Relaxed structures: P6422 TaSi2(0001) on Pnma CaZrO3(010)

5 cells of TaSi2(0001) on 3 of CaZrO3(010), with [1-100] along [101]; the film is strained by +1.5% and −3.5% in the plane and +0.6% along its normal. The learned potential PET-MAD placed the film on the substrate, for up to three pairs of terminations. DFT then relaxed up to 6 Å on each side of the interface, with the rest of the substrate held and the rest of the film rigid, and the same atoms of each slab alone.

The interface (30 Ca, 90 O, 60 Si, 30 Ta and 30 Zr atoms), relaxed in r2SCAN+rVV10:
240
Lattice="5.572 5.7655 0 -11.1439 5.7655 0 0 0 44.8" pbc="T T F"
O -2.251 2.58 6.692
O -6.107 5.459 6.692
O -0.535 5.459 6.692
O 5.037 5.459 6.692
O -7.823 8.345 6.692
O -2.251 8.346 6.692
Ca -5.712 3.229 6.872
Ca -0.14 3.229 6.872
Ca -8.215 6.112 6.871
Ca -2.643 6.112 6.871
Ca 2.929 6.112 6.871
Ca -5.712 8.995 6.872
O 1.045 1.763 8.212
O -3.831 4.645 8.21
O 1.741 4.645 8.21
O -4.527 7.529 8.212
O 1.045 7.529 8.212
O -3.831 10.41 8.21
Zr -2.805 2.892 8.628
Zr 2.767 2.892 8.628
Zr -11.123 5.776 8.628
Zr -5.551 5.776 8.628
Zr 0.021 5.776 8.628
Zr -2.805 8.657 8.628
O -6.605 3.946 9.048
O -1.034 3.946 9.048
O -6.605 9.712 9.048
O -1.749 1.065 9.051
O -7.321 6.83 9.051
O -1.749 6.83 9.051
Ca -0.058 2.579 10.676
O -3.382 3.131 10.67
O 2.19 3.131 10.67
Ca -8.301 5.461 10.676
Ca -2.729 5.461 10.676
Ca 2.843 5.461 10.676
O -10.547 6.013 10.67
O -4.976 6.013 10.67
O 0.596 6.013 10.67
Ca -5.63 8.345 10.676
Ca -0.058 8.345 10.676
O -3.382 8.896 10.67
O -1.69 1.151 12.2
O -6.668 4.034 12.2
O -1.096 4.034 12.2
O -7.261 6.916 12.2
O -1.69 6.916 12.2
O -6.668 9.799 12.2
Zr 0 0 12.654
Zr -2.786 2.883 12.654
Zr 2.786 2.883 12.654
Zr -5.572 5.766 12.654
Zr 0 5.766 12.654
Zr -2.786 8.648 12.654
O 1.096 1.732 13.108
O -3.882 4.615 13.108
O 1.69 4.615 13.108
O -4.476 7.498 13.108
O 1.096 7.498 13.108
O -3.882 10.38 13.108
O -2.189 2.644 14.654
Ca -5.497 3.185 14.654
Ca 0.075 3.185 14.654
O -6.169 5.527 14.654
O -0.597 5.527 14.654
O 4.975 5.527 14.654
Ca -8.433 6.067 14.654
Ca -2.861 6.067 14.654
Ca 2.711 6.067 14.654
O -7.761 8.409 14.654
O -2.189 8.409 14.654
Ca -5.497 8.95 14.654
O 1.096 1.732 16.199
O -3.882 4.615 16.199
O 1.69 4.615 16.199
O -4.476 7.498 16.199
O 1.096 7.498 16.199
O -3.882 10.38 16.199
Zr 0 0 16.654
Zr -2.786 2.883 16.654
Zr 2.786 2.883 16.654
Zr -5.572 5.766 16.654
Zr 0 5.766 16.654
Zr -2.786 8.648 16.654
O -1.69 1.151 17.108
O -6.668 4.034 17.108
O -1.096 4.034 17.108
O -7.261 6.916 17.108
O -1.69 6.916 17.108
O -6.668 9.799 17.108
Ca -0.075 2.581 18.653
O -3.383 3.122 18.653
O 2.189 3.122 18.653
Ca -8.283 5.464 18.653
Ca -2.711 5.464 18.653
Ca 2.861 5.464 18.653
O -10.547 6.004 18.653
O -4.975 6.004 18.653
O 0.597 6.004 18.653
Ca -5.647 8.346 18.653
Ca -0.075 8.346 18.653
O -3.383 8.887 18.653
O -1.682 1.167 20.175
O -6.664 4.029 20.192
O -7.271 6.92 20.182
O -1.656 6.913 20.155
O -6.679 9.802 20.183
O -1.077 4.019 20.271
Zr 2.78 2.874 20.644
Zr -5.562 5.765 20.625
Zr -2.781 8.632 20.626
Zr -5.572 11.527 20.633
Zr -2.788 2.878 20.668
Zr 0.005 5.769 20.673
O -4.485 7.511 21.025
O 1.09 1.739 21.086
O -3.864 4.621 21.051
O 1.701 4.616 21.11
O -3.885 10.382 21.076
O 1.121 7.473 21.187
O 4.881 5.516 22.628
O -6.141 5.609 22.597
Ca -8.39 6.022 22.634
O -2.2 8.304 22.582
Ca -5.455 8.89 22.616
O -2.224 2.61 22.716
Ca -5.527 3.211 22.667
Ca 0.049 3.202 22.662
O -0.575 5.581 22.73
Ca -2.878 6.061 22.666
Ca 2.667 6.077 22.69
O -7.694 8.363 22.684
O 1.195 1.623 23.981
O -3.946 4.495 23.975
O -3.997 10.238 23.982
O 1.655 4.537 24.077
O -4.473 7.398 24.101
Zr -11.059 5.766 24.486
Zr 2.736 2.933 24.559
O -6.594 3.895 24.578
Zr -5.569 5.771 24.588
Zr -2.717 8.676 24.569
Zr -2.77 3.042 24.701
O 1.152 7.463 24.738
Zr -0.066 5.765 24.773
O -0.728 3.692 25.038
O -2.043 6.646 25.028
O -1.684 1.106 25.128
O -7.521 6.487 25.103
O -6.656 9.772 25.057
Si 3.629 6.765 26.832
Ta -0.114 3.411 27.015
Ta -7.751 5.76 26.99
Si -5.115 4.688 27.116
Ta -3.158 6.733 27.066
Si -3.904 9.402 27.143
Ta -6.677 9.966 27.109
Si -2.711 4.104 27.25
Si 1.818 5.136 27.184
Si -10.402 6.256 27.169
Ta 1.113 7.771 27.195
Si -1.423 8.781 27.236
Si 2.409 2.543 27.318
Si -5.672 7.504 27.311
Si -0.695 5.925 27.393
Ta -0.579 0.932 29.329
Si -1.331 3.544 29.34
Si -6.462 5.236 29.336
Si -9.107 5.875 29.344
Si -3.12 1.743 29.366
Si 1.251 2.931 29.407
Si 3.138 4.719 29.353
Si -2.022 6.407 29.407
Si -4.6 7.022 29.406
Ta -7.223 7.862 29.401
Si -0.187 8.18 29.396
Si -5.335 9.832 29.368
Ta -3.913 4.411 29.457
Ta 0.585 5.525 29.503
Ta -2.75 9.021 29.469
Si -0.967 2.29 31.56
Si -3.451 3 31.575
Ta -6.126 3.831 31.577
Si 1.01 4.155 31.622
Si -8.788 4.634 31.591
Ta -1.658 4.962 31.562
Si -4.328 5.773 31.607
Ta 2.793 6.122 31.578
Si -6.798 6.481 31.569
Si 0.129 6.938 31.604
Ta -9.457 7.269 31.559
Si -2.339 7.632 31.605
Ta -5.001 8.436 31.568
Si -7.666 9.234 31.57
Si -5.695 11.099 31.555
Si -1.871 1.378 33.785
Ta 0.01 3.243 33.794
Si -2.567 3.959 33.785
Si -5.214 4.838 33.785
Si 1.891 5.112 33.785
Ta -7.791 5.549 33.794
Si -0.757 5.991 33.785
Si -10.368 6.265 33.785
Ta -3.333 6.702 33.794
Si -5.91 7.418 33.785
Ta 1.124 7.855 33.794
Si -8.557 8.297 33.785
Si -1.453 8.571 33.785
Si -4.1 9.45 33.785
Ta -6.676 10.161 33.794
Ta -0.548 0.936 35.985
Si -3.112 1.757 35.958
Si 1.345 2.91 35.958
Si -1.325 3.578 35.958
Ta -3.891 4.395 35.985
Si 3.133 4.731 35.958
Si -6.456 5.216 35.958
Ta 0.566 5.548 35.985
Si -9.126 5.884 35.958
Si -1.998 6.369 35.958
Si -4.668 7.038 35.958
Ta -7.234 7.855 35.985
Si -0.21 8.191 35.958
Ta -2.777 9.008 35.985
Si -5.341 9.829 35.958
Ta -6.119 3.818 38.048
Ta -1.661 4.971 38.048
Ta 2.796 6.124 38.048
Ta -9.462 7.277 38.048
Ta -5.004 8.43 38.048
Si -0.929 2.371 38.18
Si -3.502 2.966 38.177
Si 0.955 4.119 38.177
Si -8.73 4.677 38.18
Si -4.273 5.83 38.18
Si -6.845 6.425 38.177
Si 0.185 6.983 38.18
Si -2.388 7.578 38.177
Si -7.616 9.289 38.18
Si -5.731 11.037 38.177

The strained slab of P6422 TaSi2(0001) alone (60 Si and 30 Ta atoms), relaxed in r2SCAN+rVV10:
90
Lattice="5.572 5.7655 0 -11.1439 5.7655 0 0 0 24" pbc="T T F"
Si -1.795 1.187 6.383
Si -2.637 4.078 6.387
Si -5.137 4.642 6.386
Si 1.819 5.239 6.386
Si -0.683 5.796 6.387
Si -10.45 6.4 6.38
Si -5.991 7.546 6.378
Si -8.473 8.097 6.378
Si -1.527 8.697 6.382
Si -4.015 9.243 6.379
Ta 0.014 3.215 6.581
Ta -7.792 5.514 6.581
Ta -3.332 6.663 6.581
Ta 1.124 7.823 6.581
Ta -6.672 10.132 6.581
Ta -0.546 0.904 8.729
Si -3.099 1.734 8.68
Si 1.359 2.886 8.68
Si -1.335 3.533 8.68
Ta -3.889 4.362 8.729
Si 3.123 4.687 8.68
Si -6.443 5.191 8.679
Ta 0.569 5.516 8.729
Si -9.137 5.84 8.68
Si -1.985 6.345 8.681
Si -4.679 6.992 8.679
Ta -7.232 7.822 8.728
Si -0.222 8.145 8.681
Ta -2.775 8.974 8.729
Si -5.327 9.804 8.68
Si -0.968 2.288 10.884
Si -3.466 2.979 10.885
Ta -6.118 3.786 10.876
Si 0.992 4.131 10.884
Si -8.769 4.594 10.884
Ta -1.66 4.939 10.876
Si -4.312 5.747 10.884
Ta 2.798 6.092 10.876
Si -6.809 6.438 10.884
Si 0.146 6.9 10.884
Ta -9.461 7.245 10.876
Si -2.352 7.591 10.885
Ta -5.003 8.399 10.876
Si -7.654 9.206 10.884
Si -5.695 11.05 10.884
Si -1.869 1.344 13.09
Ta 0.012 3.209 13.099
Si -2.565 3.925 13.091
Si -5.213 4.803 13.09
Si 1.892 5.078 13.091
Ta -7.789 5.515 13.099
Si -0.755 5.957 13.09
Si -10.366 6.231 13.091
Ta -3.331 6.668 13.099
Si -5.908 7.384 13.091
Ta 1.126 7.821 13.099
Si -8.556 8.263 13.09
Si -1.451 8.537 13.091
Si -4.098 9.416 13.09
Ta -6.675 10.127 13.099
Ta -0.546 0.902 15.29
Si -3.111 1.723 15.263
Si 1.347 2.876 15.263
Si -1.323 3.544 15.263
Ta -3.89 4.361 15.29
Si 3.135 4.697 15.263
Si -6.454 5.182 15.263
Ta 0.568 5.514 15.29
Si -9.124 5.85 15.263
Si -1.996 6.335 15.263
Si -4.666 7.003 15.263
Ta -7.233 7.82 15.29
Si -0.209 8.156 15.263
Ta -2.775 8.973 15.29
Si -5.339 9.794 15.263
Ta -6.117 3.784 17.353
Ta -1.66 4.937 17.353
Ta 2.798 6.09 17.353
Ta -9.46 7.243 17.353
Ta -5.003 8.396 17.353
Si -0.928 2.336 17.485
Si -3.501 2.932 17.482
Si 0.957 4.085 17.482
Si -8.729 4.643 17.485
Si -4.271 5.796 17.485
Si -6.844 6.391 17.482
Si 0.187 6.949 17.485
Si -2.386 7.544 17.482
Si -7.614 9.255 17.485
Si -5.729 11.003 17.482

The interface (30 Ca, 90 O, 60 Si, 30 Ta and 30 Zr atoms), relaxed in r2SCAN+rVV10:
240
Lattice="5.572 5.7655 0 -11.1439 5.7655 0 0 0 44.8" pbc="T T F"
O -1.725 1.101 6.588
O -6.632 3.982 6.585
O -1.06 3.982 6.585
O -7.297 6.866 6.588
O -1.725 6.866 6.588
O -6.632 9.748 6.585
Zr -2.662 2.891 7.011
Zr -5.697 5.772 7.011
Zr -0.125 5.772 7.011
Zr 5.447 5.772 7.011
Zr -8.234 8.656 7.011
Zr -2.662 8.656 7.011
O 1.19 1.575 7.367
O -3.976 4.459 7.366
O 1.596 4.459 7.366
O -4.382 7.341 7.367
O 1.19 7.341 7.367
O -3.976 10.224 7.366
Ca -5.434 3.135 8.807
Ca 0.138 3.136 8.807
Ca -8.497 6.018 8.806
Ca -2.925 6.018 8.806
Ca 2.647 6.018 8.806
Ca -5.434 8.901 8.807
O -2.163 2.646 8.923
O -6.195 5.529 8.923
O -0.623 5.529 8.923
O 4.949 5.529 8.923
O -7.735 8.411 8.923
O -2.163 8.411 8.923
O 1.104 1.714 10.446
O -3.89 4.597 10.446
O 1.682 4.597 10.446
O -4.468 7.48 10.446
O 1.104 7.48 10.446
O -3.89 10.362 10.446
Zr -2.79 2.864 10.93
Zr -5.568 5.747 10.931
Zr 0.004 5.747 10.931
Zr -8.362 8.63 10.93
Zr -2.79 8.63 10.93
Zr -5.568 11.513 10.931
O -1.69 1.151 11.374
O -6.668 4.034 11.374
O -1.096 4.034 11.374
O -7.261 6.916 11.374
O -1.69 6.916 11.374
O -6.668 9.799 11.374
Ca -0.075 2.581 12.92
O -3.383 3.122 12.92
O 2.189 3.122 12.92
Ca -8.283 5.464 12.92
Ca -2.711 5.464 12.92
Ca 2.861 5.464 12.92
O -10.547 6.004 12.92
O -4.975 6.004 12.92
O 0.597 6.004 12.92
Ca -5.647 8.346 12.92
Ca -0.075 8.346 12.92
O -3.383 8.887 12.92
O -1.69 1.151 14.465
O -6.668 4.034 14.465
O -1.096 4.034 14.465
O -7.261 6.916 14.465
O -1.69 6.916 14.465
O -6.668 9.799 14.465
Zr 0 0 14.919
Zr -2.786 2.883 14.919
Zr 2.786 2.883 14.919
Zr -5.572 5.766 14.919
Zr 0 5.766 14.919
Zr -2.786 8.648 14.919
O 1.096 1.732 15.373
O -3.882 4.615 15.373
O 1.69 4.615 15.373
O -4.476 7.498 15.373
O 1.096 7.498 15.373
O -3.882 10.38 15.373
O -2.189 2.644 16.919
Ca -5.497 3.185 16.919
Ca 0.075 3.185 16.919
O -6.169 5.527 16.919
O -0.597 5.527 16.919
O 4.975 5.527 16.919
Ca -8.433 6.067 16.919
Ca -2.861 6.067 16.919
Ca 2.711 6.067 16.919
O -7.761 8.409 16.919
O -2.189 8.409 16.919
Ca -5.497 8.95 16.919
O 1.096 1.732 18.465
O -3.882 4.615 18.465
O 1.69 4.615 18.465
O -4.476 7.498 18.465
O 1.096 7.498 18.465
O -3.882 10.38 18.465
Zr 0 0 18.919
Zr -2.786 2.883 18.919
Zr 2.786 2.883 18.919
Zr -5.572 5.766 18.919
Zr 0 5.766 18.919
Zr -2.786 8.648 18.919
O -1.69 1.151 19.373
O -6.668 4.034 19.373
O -1.096 4.034 19.373
O -7.261 6.916 19.373
O -1.69 6.916 19.373
O -6.668 9.799 19.373
O -3.535 3.163 20.776
Ca -2.765 5.491 20.835
Ca 0.038 2.56 20.885
Ca 2.885 5.43 20.882
O -10.582 5.994 20.92
O -5.042 6.033 20.925
O 0.599 5.999 20.914
O 2.334 3.085 20.965
Ca -8.31 5.505 20.997
Ca -5.69 8.341 20.986
Ca -0.146 8.34 20.955
O -3.345 8.839 20.971
O -1.715 1.169 22.314
O -0.982 4.016 22.394
O -7.221 6.835 22.634
Zr -2.802 2.881 22.692
O -6.694 4.034 22.703
O -6.629 9.791 22.701
O -3.595 4.816 22.822
O -1.631 6.986 22.796
Zr 0.081 5.689 22.895
Zr -0.055 0.12 23.011
Zr -5.39 5.66 22.976
Zr -8.325 8.609 23.026
Zr -2.914 8.622 22.986
O 1.061 1.844 23.169
O 1.102 7.518 23.207
O -3.964 10.454 23.276
O 1.79 4.636 23.378
O -4.576 7.531 23.372
O -2.386 3.025 24.599
Ca -0.168 2.998 24.697
Ca -8.063 5.699 24.685
Ca -0.28 8.521 24.708
Ca -2.666 5.328 24.781
Ca 2.632 6.361 24.763
Ca -5.548 9.013 24.784
O -0.687 0.535 24.949
O -5.159 4.936 25.034
O -0.28 5.593 25.025
O -7.753 8.121 25.065
O -2.685 9.009 25.1
Ta -0.073 5.608 27.098
Ta -7.806 8.107 27.092
Ta -3.139 9.1 27.117
Si -3.792 1.977 27.213
Ta -4.67 4.659 27.187
Ta -1.032 0.971 27.313
Si -1.869 3.615 27.295
Si 2.541 4.914 27.334
Si -9.605 5.958 27.259
Si -5.145 7.312 27.279
Si 0.722 3.045 27.416
Si -2.654 6.416 27.398
Si -5.852 9.934 27.417
Si -7.104 5.525 27.462
Si -0.696 8.234 27.48
Si 0.224 0.774 29.508
Si -2.452 1.402 29.458
Si 2.036 2.56 29.505
Si -3.174 4.208 29.458
Si -5.787 4.883 29.51
Si 1.294 5.374 29.493
Si -1.315 5.996 29.502
Si -6.493 7.695 29.481
Si -2.032 8.838 29.516
Si -4.613 9.476 29.512
Ta -0.59 3.393 29.593
Ta 3.91 4.552 29.561
Ta -8.373 5.711 29.619
Ta -3.919 6.865 29.577
Ta 0.573 7.983 29.605
Si -0.128 2.008 31.723
Ta -2.795 2.812 31.697
Si -5.461 3.621 31.728
Ta 1.663 3.968 31.703
Si -7.927 4.314 31.738
Si -1.005 4.775 31.731
Si -3.467 5.46 31.713
Si 3.456 5.929 31.71
Ta -6.143 6.279 31.701
Si 0.993 6.609 31.737
Si -8.806 7.091 31.738
Ta -1.678 7.424 31.697
Si -4.35 8.232 31.733
Si -6.816 8.93 31.719
Ta -5.022 10.887 31.705
Ta -1.121 1.084 33.931
Si 0.759 2.953 33.923
Si -1.888 3.832 33.922
Ta -4.465 4.543 33.931
Si 2.57 4.985 33.922
Si -7.042 5.259 33.923
Ta -0.007 5.696 33.931
Si -9.689 6.138 33.922
Si -2.584 6.412 33.923
Si -5.231 7.291 33.922
Si 1.874 7.565 33.923
Ta -7.808 8.002 33.931
Si -0.774 8.444 33.922
Ta -3.35 9.155 33.931
Si -5.927 9.871 33.923
Si 0.214 0.751 36.095
Si -2.456 1.419 36.095
Si 2.001 2.572 36.095
Ta -0.565 3.389 36.123
Si -3.129 4.21 36.095
Ta 3.892 4.542 36.123
Si -5.799 4.878 36.095
Si 1.328 5.363 36.095
Ta -8.366 5.695 36.123
Si -1.342 6.032 36.095
Ta -3.908 6.849 36.123
Si -6.473 7.67 36.095
Ta 0.549 8.002 36.123
Si -2.015 8.823 36.095
Si -4.685 9.491 36.095
Ta -2.793 2.812 38.185
Ta 1.665 3.965 38.185
Ta -6.136 6.271 38.185
Ta -1.678 7.424 38.185
Ta -5.021 10.884 38.185
Si -0.176 1.96 38.314
Si -5.404 3.671 38.317
Si -7.977 4.266 38.314
Si -0.947 4.824 38.317
Si -3.519 5.419 38.314
Si 3.511 5.977 38.317
Si 0.938 6.572 38.314
Si -8.747 7.13 38.317
Si -4.29 8.283 38.317
Si -6.862 8.878 38.314
